Relaxed structures: I41/a CaMoO4(001) on I-4 Cu2ZnSnS4(001)

2 cells of CaMoO4(001) on 2 of Cu2ZnSnS4(001), with [1-10] along [110]; the film is strained by +3.6% and +3.6% in the plane and −2.7% along its normal. The learned potential PET-MAD placed the film on the substrate, for up to three pairs of terminations. DFT then relaxed up to 6 Å on each side of the interface, with the rest of the substrate held and the rest of the film rigid, and the same atoms of each slab alone.

The interface (14 Ca, 20 Cu, 14 Mo, 56 O, 40 S, 10 Sn and 10 Zn atoms), relaxed in r2SCAN+rVV10:
164
Lattice="5.3958 5.3958 0 -5.3958 5.3958 0 0 0 60.48" pbc="T T F"
Cu 2.668 2.717 7.488
Zn 0.033 10.752 7.66
S -1.291 3.991 8.048
S 1.276 6.786 8.043
S 1.306 1.464 8.443
S -1.312 9.31 8.439
Sn -2.445 5.202 9.635
Sn 2.458 5.595 9.626
Cu -0.228 2.874 9.66
Cu 0.237 7.917 9.657
S -1.304 1.371 11.031
S 1.247 4.002 11.029
S -1.238 6.794 11.035
S 1.303 9.428 11.027
Zn -2.701 2.701 12.338
Zn 2.698 2.699 12.309
Cu 5.391 5.397 12.321
Cu 0.001 5.392 12.352
S -1.393 4.125 13.628
S 4.003 4.125 13.628
S -4.003 6.666 13.628
S 1.393 6.666 13.628
Sn 0 2.698 15.02
Cu -2.698 5.396 15.02
Cu 2.698 5.396 15.02
Sn 0 8.094 15.02
S -3.968 4.091 16.413
S 1.427 4.091 16.413
S -1.427 6.701 16.413
S 3.968 6.701 16.413
Zn 0 0 17.713
Cu -2.698 2.698 17.713
Cu 2.698 2.698 17.713
Zn 0 5.396 17.713
S 1.305 1.427 19.012
S -1.305 3.968 19.012
S 1.305 6.823 19.012
S -1.305 9.364 19.012
Cu 0 2.698 20.405
Sn -2.698 5.396 20.405
Sn 2.698 5.396 20.405
Cu 0 8.094 20.405
S -1.27 1.393 21.797
S 1.27 4.003 21.797
S -1.27 6.789 21.797
S 1.27 9.399 21.797
Cu 0 0 23.097
Zn -2.698 2.698 23.097
Zn 2.698 2.698 23.097
Cu 0 5.396 23.097
S -1.393 4.125 24.397
S 4.003 4.125 24.397
S -4.003 6.666 24.397
S 1.393 6.666 24.397
Sn 0 2.698 25.789
Cu -2.698 5.396 25.789
Cu 2.698 5.396 25.789
Sn 0 8.094 25.789
S -3.968 4.091 27.182
S 1.427 4.091 27.182
S -1.427 6.701 27.182
S 3.968 6.701 27.182
Cu 2.697 2.697 28.467
Zn -0.001 5.395 28.496
Zn 5.395 5.395 28.48
Cu 2.697 8.093 28.493
S 1.24 1.504 29.764
S -1.315 3.967 29.815
S 1.314 6.823 29.815
S -1.241 9.285 29.764
Sn 2.732 5.309 31.112
Sn -2.735 5.48 31.112
Cu 0.011 2.775 31.292
Cu -0.014 8.012 31.293
S -4.181 4.195 32.56
S 4.178 6.594 32.56
S 1.518 3.922 32.67
S -1.525 6.871 32.67
Cu -0.001 5.4 32.751
Zn 2.695 8.091 33.265
O -1.369 3.544 34.614
O 1.363 7.242 34.614
O 1.024 1.828 34.674
O -1.03 8.958 34.675
Ca 2.707 5.274 35.481
Ca -2.715 5.51 35.48
Mo -0.12 2.712 35.616
Mo 0.113 8.072 35.616
O 0.824 4.024 36.422
O -0.832 6.759 36.42
O -0.943 1.381 36.516
O 0.935 9.402 36.519
O -1.846 3.953 37.297
O 3.508 3.951 37.306
O -3.517 6.833 37.306
O 1.837 6.83 37.296
Ca -0.005 5.391 38.238
Mo 2.694 8.089 38.24
Mo 2.694 2.694 38.273
Ca 5.391 5.391 38.257
O -1.448 1.897 39.224
O 1.414 3.488 39.222
O -1.421 7.294 39.22
O 1.441 8.884 39.226
O -1.442 4.583 40.04
O 3.954 4.583 40.04
O -3.962 6.198 40.037
O 1.434 6.198 40.037
Ca -0.005 2.692 41.009
Mo -2.704 5.39 41.011
Mo 2.692 5.39 41.011
Ca -0.005 8.088 41.009
O -3.517 4.13 41.981
O 1.879 4.13 41.981
O -1.897 6.654 41.978
O 3.498 6.654 41.978
O 0.8 1.256 42.787
O -0.818 4.131 42.786
O 0.8 6.652 42.787
O -0.818 9.527 42.786
Ca 2.691 2.695 43.758
Mo -0.005 5.39 43.757
Mo 5.39 5.39 43.757
Ca 2.691 8.09 43.758
O -4.139 4.583 44.728
O 1.257 4.583 44.728
O -1.264 6.199 44.73
O 4.132 6.199 44.73
O 1.256 1.885 45.537
O -1.264 3.5 45.534
O 1.256 7.281 45.537
O -1.264 8.896 45.534
Mo -0.006 2.692 46.508
Ca -2.703 5.39 46.507
Ca 2.693 5.39 46.507
Mo -0.006 8.088 46.508
O -0.819 1.432 47.478
O 0.8 3.956 47.475
O -0.819 6.828 47.478
O 0.801 9.352 47.475
O -1.909 3.958 48.304
O 3.487 3.958 48.304
O -3.502 6.822 48.306
O 1.893 6.822 48.306
Mo 2.693 2.692 49.267
Ca -0.008 5.391 49.3
Ca 5.387 5.391 49.3
Mo 2.692 8.087 49.267
O -1.438 1.846 50.209
O 1.425 3.536 50.206
O -1.438 7.241 50.209
O 1.425 8.932 50.206
O -1.386 4.483 51.1
O 4.01 4.483 51.1
O -4.03 6.29 51.107
O 1.366 6.29 51.107
Ca -0.007 2.688 51.894
Ca -0.007 8.084 51.894
Mo -2.709 5.382 51.98
Mo 2.687 5.382 51.98
O -3.58 4.218 52.947
O 1.816 4.218 52.947
O -1.838 6.538 52.955
O 3.558 6.538 52.955

The strained slab of I41/a CaMoO4(001) alone (14 Ca, 14 Mo and 56 O atoms), relaxed in r2SCAN+rVV10:
84
Lattice="5.3958 5.3958 0 -5.3958 5.3958 0 0 0 32" pbc="T T F"
O 1.15 1.823 6.805
O -1.169 3.564 6.806
O 1.15 7.218 6.805
O -1.169 8.96 6.806
Mo -0.009 2.693 7.777
Mo -0.009 8.088 7.777
Ca -2.707 5.387 7.862
Ca 2.689 5.387 7.862
O -0.912 1.371 8.655
O 0.898 4.013 8.653
O -0.912 6.767 8.655
O 0.898 9.409 8.653
O -1.858 3.959 9.549
O 3.538 3.959 9.549
O -3.549 6.819 9.547
O 1.847 6.819 9.547
Ca -0.008 5.388 10.456
Ca 5.387 5.388 10.456
Mo -2.703 8.086 10.486
Mo 2.693 8.086 10.486
O -1.436 1.895 11.449
O -1.436 7.291 11.449
O 1.426 3.481 11.451
O 1.426 8.877 11.451
O -1.444 4.577 12.281
O 3.951 4.578 12.281
O -3.965 6.192 12.278
O 1.431 6.192 12.278
Ca -0.008 2.687 13.25
Ca -0.008 8.082 13.25
Mo -2.707 5.384 13.251
Mo 2.689 5.384 13.251
O -3.519 4.124 14.222
O 1.876 4.124 14.222
O -1.9 6.648 14.219
O 3.496 6.648 14.219
O 0.798 1.251 15.028
O -0.82 4.125 15.027
O 0.798 6.646 15.028
O -0.82 9.521 15.027
Ca 2.688 2.689 15.998
Mo -0.008 5.384 15.998
Ca 2.688 8.085 15.998
Mo -0.008 10.78 15.998
O -4.141 4.577 16.969
O 1.254 4.577 16.969
O -1.266 6.194 16.971
O 4.13 6.194 16.971
O 1.253 1.88 17.778
O -1.267 3.494 17.775
O 1.253 7.275 17.778
O -1.267 8.89 17.775
Mo -0.009 2.686 18.749
Ca -2.706 5.385 18.747
Ca 2.69 5.385 18.747
Mo -0.009 8.082 18.749
O -0.822 1.427 19.719
O 0.798 3.95 19.716
O -0.821 6.822 19.719
O 0.798 9.346 19.716
O -1.912 3.953 20.544
O 3.484 3.953 20.544
O -3.505 6.816 20.547
O 1.891 6.816 20.547
Ca -0.011 5.385 21.54
Ca 5.385 5.385 21.54
Mo -2.706 8.082 21.508
Mo 2.69 8.082 21.508
O -1.441 1.84 22.45
O 1.422 3.53 22.446
O -1.441 7.236 22.45
O 1.422 8.926 22.446
O -1.388 4.478 23.34
O 4.008 4.478 23.34
O -4.032 6.284 23.347
O 1.364 6.284 23.347
Ca -0.01 2.683 24.135
Ca -0.01 8.078 24.135
Mo -2.711 5.376 24.221
Mo 2.684 5.376 24.221
O -3.582 4.212 25.188
O 1.813 4.212 25.188
O -1.841 6.532 25.195
O 3.555 6.532 25.195

The interface (14 Ca, 20 Cu, 14 Mo, 56 O, 40 S, 10 Sn and 10 Zn atoms), relaxed in r2SCAN+rVV10:
164
Lattice="5.3958 5.3958 0 -5.3958 5.3958 0 0 0 60.48" pbc="T T F"
Sn -2.011 4.812 7.179
Cu -0.123 2.827 8.098
S 1.45 4.235 8.297
S 3.944 6.588 8.298
S -4.053 4.078 8.399
S -1.204 6.821 8.38
Zn 2.673 2.724 9.469
Cu 0.039 0.102 9.57
Cu -0.026 5.345 9.631
Zn 2.616 7.963 9.554
S 4.023 4.155 10.914
S -1.45 4.073 10.985
S 1.371 6.588 11.004
S -3.949 6.685 10.969
Sn 0.007 2.693 12.311
Cu 2.738 5.356 12.347
Sn -0.009 8.102 12.295
Cu -2.689 5.389 12.353
S -3.968 4.091 13.745
S 1.427 4.091 13.745
S -1.427 6.701 13.745
S 3.968 6.701 13.745
Zn 0 0 15.045
Cu -2.698 2.698 15.045
Cu 2.698 2.698 15.045
Zn 0 5.396 15.045
S 1.305 1.427 16.345
S -1.305 3.968 16.345
S 1.305 6.823 16.345
S -1.305 9.364 16.345
Cu 0 2.698 17.737
Sn -2.698 5.396 17.737
Sn 2.698 5.396 17.737
Cu 0 8.094 17.737
S -1.27 1.393 19.129
S 1.27 4.003 19.129
S -1.27 6.789 19.129
S 1.27 9.399 19.129
Cu 0 0 20.429
Zn -2.698 2.698 20.429
Zn 2.698 2.698 20.429
Cu 0 5.396 20.429
S -1.393 4.125 21.729
S 4.003 4.125 21.729
S -4.003 6.666 21.729
S 1.393 6.666 21.729
Sn 0 2.698 23.122
Cu -2.698 5.396 23.122
Cu 2.698 5.396 23.122
Sn 0 8.094 23.122
S -3.968 4.091 24.514
S 1.427 4.091 24.514
S -1.427 6.701 24.514
S 3.968 6.701 24.514
Zn 0 0 25.814
Cu -2.698 2.698 25.814
Cu 2.698 2.698 25.814
Zn 0 5.396 25.814
S 1.305 1.427 27.114
S -1.305 3.968 27.114
S 1.305 6.823 27.114
S -1.305 9.364 27.114
Cu 0.01 8.108 28.445
Sn -2.701 5.399 28.474
Sn 2.715 5.393 28.533
Cu 0 2.686 28.606
S -1.264 6.8 29.782
S 1.184 9.489 29.807
S -1.303 1.345 30.041
S 1.353 4.009 30.013
Cu 0.16 5.601 31.136
Zn 2.487 8.104 31.116
Zn -2.496 8.097 31.26
Cu 0.005 10.687 31.406
S -1.423 4.217 32.14
S 0.816 7.249 32.541
S 1.395 1.438 32.616
S -0.695 8.804 32.606
Cu -2.956 5.071 33.482
Sn -0.548 2.549 33.696
O 0.813 4.156 34.81
O 4.217 5.497 34.815
O -4.026 4.147 34.927
O -1.468 5.918 34.979
Ca -2.778 7.76 35.811
Mo -0.232 5.091 35.91
Ca 2.528 7.719 35.933
Mo 0.035 10.272 35.87
O 0.735 0.97 36.663
O 0.756 6.353 36.734
O -0.887 8.972 36.749
O -1.04 3.785 36.859
O -3.674 3.793 37.627
O 1.784 3.761 37.565
O -1.984 6.31 37.631
O 3.416 6.268 37.597
Ca -0.088 2.297 38.516
Mo -2.798 5.034 38.578
Mo 2.589 5.012 38.554
Ca -0.116 7.717 38.573
O 3.861 4.223 39.517
O -4.079 5.834 39.522
O 1.31 5.806 39.507
O -1.551 4.231 39.555
O 1.33 3.131 40.34
O -1.546 6.912 40.343
O 3.85 6.912 40.343
O 1.33 8.527 40.34
Ca -0.109 5.021 41.312
Mo -2.808 7.719 41.314
Mo 2.588 7.719 41.314
Ca -0.109 10.417 41.312
O -2.001 3.587 42.281
O 3.395 3.587 42.281
O -3.621 6.459 42.284
O 1.775 6.459 42.284
O -0.921 1.064 43.089
O 0.697 3.586 43.09
O -0.921 6.46 43.089
O 0.697 8.981 43.09
Mo -0.109 2.323 44.06
Ca -2.809 5.024 44.061
Ca 2.587 5.024 44.061
Mo -0.109 7.719 44.06
O 1.153 1.516 45.031
O -1.367 3.133 45.033
O 1.153 6.912 45.031
O -1.367 8.528 45.033
O 1.152 4.215 45.84
O -1.368 5.829 45.837
O 4.028 5.829 45.837
O 1.152 9.61 45.84
Mo -0.11 5.021 46.811
Ca -2.807 7.719 46.809
Ca 2.589 7.719 46.809
Mo -0.11 10.417 46.811
O 0.697 0.889 47.778
O -0.923 3.761 47.781
O 0.697 6.285 47.778
O -0.923 9.157 47.781
O -3.606 3.755 48.609
O 1.79 3.755 48.609
O -2.013 6.287 48.607
O 3.383 6.287 48.607
Ca -0.112 2.324 49.603
Mo -2.807 5.021 49.57
Mo 2.589 5.021 49.57
Ca -0.112 7.72 49.603
O -1.542 4.175 50.512
O 3.854 4.175 50.512
O -4.075 5.865 50.509
O 1.321 5.865 50.509
O 1.262 3.223 51.41
O -1.489 6.812 51.403
O 3.906 6.812 51.403
O 1.262 8.619 51.41
Ca -0.111 5.018 52.197
Ca -0.111 10.413 52.197
Mo -2.813 7.711 52.283
Mo 2.583 7.711 52.283
O -1.942 3.471 53.258
O 3.454 3.471 53.258
O -3.684 6.547 53.25
O 1.712 6.547 53.25
